Relaxed crystal structures

TlY2Te3 (P-3m1), relaxed in r2SCAN:
{"group": "P-3m1", "cell": {"a": 4.392, "c": 11.816}, "sites": [["Tl", "1a", 0, 0, 0], ["Te", "2d", "1/3", "2/3", 0.1998], ["Y", "2d", "2/3", "1/3", 0.3475], ["Te", "1b", 0, 0, 0.5]]}

KZr2Te3 (P-6m2), relaxed in r2SCAN:
{"group": "P-6m2", "cell": {"a": 4.081, "c": 12.148}, "sites": [["K", "1e", "2/3", "1/3", 0], ["Te", "2h", "1/3", "2/3", 0.2081], ["Zr", "2g", 0, 0, 0.3521], ["Te", "1f", "2/3", "1/3", 0.5]]}

CaY2Sb2Te3 (I4/mmm), relaxed in r2SCAN:
{"group": "I4/mmm", "cell": {"a": 4.29, "c": 26.302}, "sites": [["Ca", "2a", 0, 0, 0], ["Te", "2b", 0, 0, 0.5], ["Te", "4e", 0, 0, 0.1187], ["Y", "4e", 0, 0, 0.3469], ["Sb", "4d", 0, 0.5, 0.25]]}

Y2SnSbTe2 (P-4m2), relaxed in r2SCAN:
{"group": "P-4m2", "cell": {"a": 4.242, "c": 9.419}, "sites": [["Sb", "1a", 0, 0, 0], ["Sn", "1b", 0.5, 0.5, 0], ["Y", "2g", 0, 0.5, 0.2775], ["Te", "2g", 0, 0.5, 0.6236]]}

KTlZr2Te4 (R-3m), relaxed in r2SCAN:
{"group": "R-3m", "cell": {"a": 4.181, "c": 49.99}, "sites": [["K", "3a", 0, 0, 0], ["Tl", "3b", 0, 0, 0.5], ["Te", "6c", 0, 0, 0.1179], ["Zr", "6c", 0, 0, 0.2499], ["Te", "6c", 0, 0, 0.3826]]}

KZr2Te3 (P-6m2), relaxed in r2SCAN:
{"group": "P-6m2", "cell": {"a": 3.963, "c": 12.578}, "sites": [["K", "1e", "2/3", "1/3", 0], ["Te", "2h", "1/3", "2/3", 0.205], ["Zr", "2g", 0, 0, 0.3498], ["Te", "1d", "1/3", "2/3", 0.5]]}

NaZr2Te3 (R3m), relaxed in r2SCAN:
{"group": "R3m", "cell": {"a": 3.925, "c": 35.738}, "sites": [["Na", "3a", 0, 0, 0.5], ["Zr", "3a", 0, 0, 0.3868], ["Zr", "3a", 0, 0, 0.2804], ["Te", "3a", 0, 0, 0.0002], ["Te", "3a", 0, 0, 0.1049], ["Te", "3a", 0, 0, 0.8955]]}

NaZr2Te3 (R3m), relaxed in PBEsol:
{"group": "R3m", "cell": {"a": 3.847, "c": 35.813}, "sites": [["Na", "3a", 0, 0, 0.5], ["Zr", "3a", 0, 0, 0.3864], ["Zr", "3a", 0, 0, 0.2808], ["Te", "3a", 0, 0, 0.0002], ["Te", "3a", 0, 0, 0.1044], ["Te", "3a", 0, 0, 0.896]]}

NaHfZrTe3 (R3m), relaxed in PBEsol:
{"group": "R3m", "cell": {"a": 3.829, "c": 35.83}, "sites": [["Na", "3a", 0, 0, 0.5], ["Zr", "3a", 0, 0, 0.3864], ["Hf", "3a", 0, 0, 0.281], ["Te", "3a", 0, 0, 0], ["Te", "3a", 0, 0, 0.1046], ["Te", "3a", 0, 0, 0.8968]]}

NaHfZrTe3 (R3m), relaxed in r2SCAN:
{"group": "R3m", "cell": {"a": 3.897, "c": 35.793}, "sites": [["Na", "3a", 0, 0, 0.5], ["Zr", "3a", 0, 0, 0.387], ["Hf", "3a", 0, 0, 0.2807], ["Te", "3a", 0, 0, -0.0001], ["Te", "3a", 0, 0, 0.1053], ["Te", "3a", 0, 0, 0.8965]]}

LiZr2Te3 (R3m), relaxed in r2SCAN:
{"group": "R3m", "cell": {"a": 3.892, "c": 33.913}, "sites": [["Li", "3a", 0, 0, 0.5], ["Zr", "3a", 0, 0, 0.3925], ["Zr", "3a", 0, 0, 0.279], ["Te", "3a", 0, 0, 0.0024], ["Te", "3a", 0, 0, 0.1137], ["Te", "3a", 0, 0, 0.8909]]}
